Relaxed structures: V3Al

In V3Al, every V atom was replaced by Nb or Ta. Each began in the structure of V3Al, and the atoms and the lattice relaxed within its symmetry.

V3Al (P4/mmm), relaxed in r2SCAN (VASP):
{"group": "P4/mmm", "cell": {"a": 3.07, "c": 5.844}, "sites": [["Al", "1b", 0, 0, 0.5], ["V", "1a", 0, 0, 0], ["V", "2h", 0.5, 0.5, 0.2265]]}

V3Al (P4/mmm), relaxed in PBEsol (VASP):
{"group": "P4/mmm", "cell": {"a": 3.044, "c": 5.838}, "sites": [["Al", "1b", 0, 0, 0.5], ["V", "1a", 0, 0, 0], ["V", "2h", 0.5, 0.5, 0.2249]]}

V3Al (P4/mmm), relaxed in LDA (GPAW):
{"group": "P4/mmm", "cell": {"a": 3.016, "c": 5.787}, "sites": [["Al", "1b", 0, 0, 0.5], ["V", "1a", 0, 0, 0], ["V", "2h", 0.5, 0.5, 0.2248]]}

V3Al (P4/mmm), relaxed in N12 (VASP):
{"group": "P4/mmm", "cell": {"a": 3.033, "c": 5.787}, "sites": [["Al", "1b", 0, 0, 0.5], ["V", "1a", 0, 0, 0], ["V", "2h", 0.5, 0.5, 0.2336]]}

V3Al (P4/mmm), relaxed in r2SCAN+rVV10 (VASP):
{"group": "P4/mmm", "cell": {"a": 3.064, "c": 5.829}, "sites": [["Al", "1b", 0, 0, 0.5], ["V", "1a", 0, 0, 0], ["V", "2h", 0.5, 0.5, 0.2269]]}

V3Al (P4/mmm), relaxed in optB88-vdW (SIESTA):
{"group": "P4/mmm", "cell": {"a": 3.082, "c": 5.917}, "sites": [["Al", "1b", 0, 0, 0.5], ["V", "1a", 0, 0, 0], ["V", "2h", 0.5, 0.5, 0.2239]]}

Nb3Al (P4/mmm), relaxed in r2SCAN (VASP):
{"group": "P4/mmm", "cell": {"a": 3.395, "c": 6.046}, "sites": [["Al", "1b", 0, 0, 0.5], ["Nb", "1a", 0, 0, 0], ["Nb", "2h", 0.5, 0.5, 0.2523]]}

Nb3Al (P4/mmm), relaxed in PBEsol (VASP):
{"group": "P4/mmm", "cell": {"a": 3.367, "c": 6.009}, "sites": [["Al", "1b", 0, 0, 0.5], ["Nb", "1a", 0, 0, 0], ["Nb", "2h", 0.5, 0.5, 0.2506]]}

Ta3Al (P4/mmm), relaxed in r2SCAN (VASP):
{"group": "P4/mmm", "cell": {"a": 3.39, "c": 6.047}, "sites": [["Al", "1b", 0, 0, 0.5], ["Ta", "1a", 0, 0, 0], ["Ta", "2h", 0.5, 0.5, 0.2547]]}

Ta3Al (P4/mmm), relaxed in PBEsol (VASP):
{"group": "P4/mmm", "cell": {"a": 3.373, "c": 6.002}, "sites": [["Al", "1b", 0, 0, 0.5], ["Ta", "1a", 0, 0, 0], ["Ta", "2h", 0.5, 0.5, 0.254]]}

Ta3Al (P4/mmm), relaxed in LDA (GPAW):
{"group": "P4/mmm", "cell": {"a": 3.347, "c": 5.95}, "sites": [["Al", "1b", 0, 0, 0.5], ["Ta", "1a", 0, 0, 0], ["Ta", "2h", 0.5, 0.5, 0.2536]]}

Ta3Al (P4/mmm), relaxed in N12 (VASP):
{"group": "P4/mmm", "cell": {"a": 3.371, "c": 5.981}, "sites": [["Al", "1b", 0, 0, 0.5], ["Ta", "1a", 0, 0, 0], ["Ta", "2h", 0.5, 0.5, 0.2579]]}

Ta3Al (P4/mmm), relaxed in r2SCAN+rVV10 (VASP):
{"group": "P4/mmm", "cell": {"a": 3.384, "c": 6.038}, "sites": [["Al", "1b", 0, 0, 0.5], ["Ta", "1a", 0, 0, 0], ["Ta", "2h", 0.5, 0.5, 0.2549]]}

Ta3Al (P4/mmm), relaxed in optB88-vdW (SIESTA):
{"group": "P4/mmm", "cell": {"a": 3.406, "c": 6.055}, "sites": [["Al", "1b", 0, 0, 0.5], ["Ta", "1a", 0, 0, 0], ["Ta", "2h", 0.5, 0.5, 0.2544]]}

Ta3Al (P4/mmm), held on the lattice of V3Al, relaxed in r2SCAN (VASP):
{"group": "P4/mmm", "cell": {"a": 3.07, "c": 5.845}, "sites": [["Al", "1b", 0, 0, 0.5], ["Ta", "1a", 0, 0, 0], ["Ta", "2h", 0.5, 0.5, 0.2583]]}

Ta3Al (P4/mmm), held on the lattice of V3Al, relaxed in PBEsol (VASP):
{"group": "P4/mmm", "cell": {"a": 3.044, "c": 5.838}, "sites": [["Al", "1b", 0, 0, 0.5], ["Ta", "1a", 0, 0, 0], ["Ta", "2h", 0.5, 0.5, 0.2572]]}
